Relaxed structures: Ni(111) on Ti-ended PbTiO3(100) (tetragonal perovskite structure)

The metal film is strained to fit the substrate, and the learned potential PET-MAD placed it. DFT then relaxed the substrate's upper half and the film's two nearest planes, with the rest of the film rigid.

The substrate's slab alone (45 O, 15 Pb and 15 Ti atoms), relaxed in r2SCAN+rVV10:
75
Lattice="0 4.215 0 -19.3718 0 0 0 0 28.8153" pbc="T T F"
O -17.434 2.619 5.501
O -13.56 2.619 5.501
O -9.686 2.619 5.501
O -5.811 2.619 5.501
O -1.937 2.619 5.501
Pb -15.501 3.999 5.5
Pb -11.626 3.999 5.5
Pb -7.752 3.999 5.5
Pb -3.878 3.999 5.5
Pb -0.003 3.999 5.5
O -17.433 0.454 7.339
O -13.558 0.454 7.339
O -9.684 0.454 7.339
O -5.81 0.454 7.339
O -1.935 0.454 7.339
Ti -17.435 2.232 7.343
Ti -13.56 2.232 7.343
Ti -9.686 2.232 7.343
Ti -5.812 2.232 7.343
Ti -1.937 2.232 7.343
O -15.497 2.63 7.377
O -11.623 2.63 7.377
O -7.748 2.63 7.377
O -3.874 2.63 7.377
O 0 2.63 7.377
O -17.435 2.609 9.332
O -13.56 2.609 9.332
O -9.686 2.609 9.332
O -5.811 2.609 9.332
O -1.937 2.609 9.332
Pb -15.497 4.192 9.332
Pb -11.623 4.192 9.332
Pb -7.749 4.192 9.332
Pb -3.874 4.192 9.332
Pb 0 4.192 9.332
Ti -17.434 2.259 11.228
Ti -13.56 2.259 11.228
Ti -9.686 2.259 11.228
Ti -5.811 2.259 11.228
Ti -1.937 2.259 11.228
O -17.434 0.498 11.259
O -13.56 0.498 11.259
O -9.686 0.498 11.259
O -5.811 0.498 11.259
O -1.937 0.498 11.259
O -15.497 2.619 11.263
O -11.623 2.619 11.263
O -7.749 2.619 11.263
O -3.874 2.619 11.263
O 0 2.619 11.263
O -17.435 2.589 13.215
O -13.56 2.589 13.215
O -9.686 2.589 13.215
O -5.811 2.589 13.215
O -1.937 2.589 13.215
Pb -15.497 0.068 13.357
Pb -11.623 0.068 13.357
Pb -7.748 0.068 13.357
Pb -3.874 0.068 13.357
Pb 0 0.068 13.357
Ti -17.434 2.282 15.017
Ti -13.56 2.282 15.017
Ti -9.686 2.282 15.017
Ti -5.811 2.282 15.017
Ti -1.937 2.282 15.017
O -17.435 0.527 15.071
O -13.56 0.527 15.071
O -9.686 0.527 15.071
O -5.811 0.527 15.071
O -1.937 0.527 15.071
O -15.497 2.6 15.217
O -11.623 2.6 15.217
O -7.749 2.6 15.217
O -3.874 2.6 15.217
O 0 2.6 15.217

The strained film alone (64 Ni atoms), relaxed in r2SCAN+rVV10:
64
Lattice="0 4.215 0 -19.3718 0 0 0 0 28.8153" pbc="T T F"
Ni -17.931 0.27 17.544
Ni -15.51 0.27 17.544
Ni -13.089 0.27 17.544
Ni -10.667 0.27 17.544
Ni -8.246 0.27 17.544
Ni -5.824 0.27 17.544
Ni -3.403 0.27 17.544
Ni -0.981 0.27 17.544
Ni -19.142 2.378 17.544
Ni -16.721 2.378 17.544
Ni -14.299 2.378 17.544
Ni -11.878 2.378 17.544
Ni -9.456 2.378 17.544
Ni -7.035 2.378 17.544
Ni -4.613 2.378 17.544
Ni -2.192 2.378 17.544
Ni -17.932 1.673 19.534
Ni -15.51 1.673 19.534
Ni -13.089 1.673 19.534
Ni -10.668 1.673 19.534
Ni -8.246 1.673 19.534
Ni -5.825 1.673 19.534
Ni -3.403 1.673 19.534
Ni -0.982 1.673 19.534
Ni -19.143 3.78 19.534
Ni -16.721 3.78 19.534
Ni -14.3 3.78 19.534
Ni -11.878 3.78 19.534
Ni -9.457 3.78 19.534
Ni -7.035 3.78 19.534
Ni -4.614 3.78 19.534
Ni -2.192 3.78 19.534
Ni -19.142 0.968 21.524
Ni -16.721 0.968 21.524
Ni -14.299 0.968 21.524
Ni -11.878 0.968 21.524
Ni -9.457 0.968 21.524
Ni -7.035 0.968 21.524
Ni -4.614 0.968 21.524
Ni -2.192 0.968 21.524
Ni -17.932 3.075 21.524
Ni -15.51 3.075 21.524
Ni -13.089 3.075 21.524
Ni -10.667 3.075 21.524
Ni -8.246 3.075 21.524
Ni -5.824 3.075 21.524
Ni -3.403 3.075 21.524
Ni -0.981 3.075 21.524
Ni -17.932 0.266 23.525
Ni -15.51 0.266 23.525
Ni -13.089 0.266 23.525
Ni -10.667 0.266 23.525
Ni -8.246 0.266 23.525
Ni -5.824 0.266 23.525
Ni -3.403 0.266 23.525
Ni -0.981 0.266 23.525
Ni -19.142 2.373 23.525
Ni -16.721 2.373 23.525
Ni -14.3 2.373 23.525
Ni -11.878 2.373 23.525
Ni -9.457 2.373 23.525
Ni -7.035 2.373 23.525
Ni -4.614 2.373 23.525
Ni -2.192 2.373 23.525
